Crystal record: SrTl2P2 (P63/mmc)

This crystal was derived from SrAl2P2 (P63/mmc; itself a constructed crystal) by replacing Al by Tl.

How was it computed?
VASP relaxed the cell in r2SCAN, with PBE PAW potentials (P, Sr_sv, Tl_d), a 450 eV cutoff, Gaussian smearing of 0.02 eV. A copy was also relaxed with PBEsol (VASP), the machine-learned potential PET-OMAD-S+D3(BJ) and LAK (VASP).

Computing times, on virtual CPUs of a shared Intel Xeon server
Method | k-points | One run
r2SCAN (VASP) | 7×7×2 | 4.9 min on 1 CPU
PBEsol (VASP) | 7×7×2 | 2.3 min on 1 CPU
LAK (VASP) | 7×7×2 | 9.2 min on 6 CPUs
TM (VASP) | 7×7×2 | 4.9 min on 1 CPU
PET-OMAD-S+D3(BJ) | n/a | under 1 s on 1 CPU
One run is the wall time to compute the 10-atom cell from scratch, at fixed geometry with those k-points, plus any analysis of its bands, orbitals and charges, which differs between methods.

The formation energy's elemental references include orthorhombic P. Optical values are for the mean permittivity over polarisations, from direct transitions, broadened by 0.1 eV or more, and lack excitons, local fields and phonons. They have a k-mesh of their own (10×10×4), which can leave them a few per cent off. In tests on known crystals, the index and extinction at 193 nm were typically 0.1 off, and at times 0.6.

Where are the atoms?
The crystal is hexagonal (P63/mmc). Its primitive cell in fractional coordinates:
a, b, c = 4.229, 4.229, 18.015 Å; α, β, γ = 90°, 90°, 120°
Tl 0.3333 0.6667 0.1709
Tl 0.6667 0.3333 0.8291
Tl 0.6667 0.3333 0.6709
Tl 0.3333 0.6667 0.3291
P 0.3333 0.6667 0.6058
P 0.6667 0.3333 0.3942
P 0.6667 0.3333 0.1058
P 0.3333 0.6667 0.8942
Sr 0 0 0
Sr 0 0 0.5

Sr has 6 P at 3.10 Å.

What does the calculation predict?
Property | r2SCAN | PBEsol | PET-OMAD-S+D3(BJ) | LAK
Formation energy (eV/atom) | −0.469 | −0.366 | −0.370 | −0.384
Volume per atom (Å³) | 27.91 | 27.11 | 26.01 | 29.41
Reflectance at 589 nm (%) | 42.4 | 46.1 | n/a | 42.4
Refractive index at 589 nm | 4.02 | 4.15 | n/a | 3.62
Extinction coefficient at 193 nm | 2.22 | 2.09 | n/a | 2.11
Bulk modulus (GPa) | n/a | 48 | 51 | n/a
Shear modulus (GPa) | n/a | 29 | 19 | n/a
Debye temperature from elasticity (K) | n/a | 226 | 186 | n/a

It has no band gap in r2SCAN.

What is known of its stability?
At 0 K, PBEsol finds no imaginary vibration at the zone centre.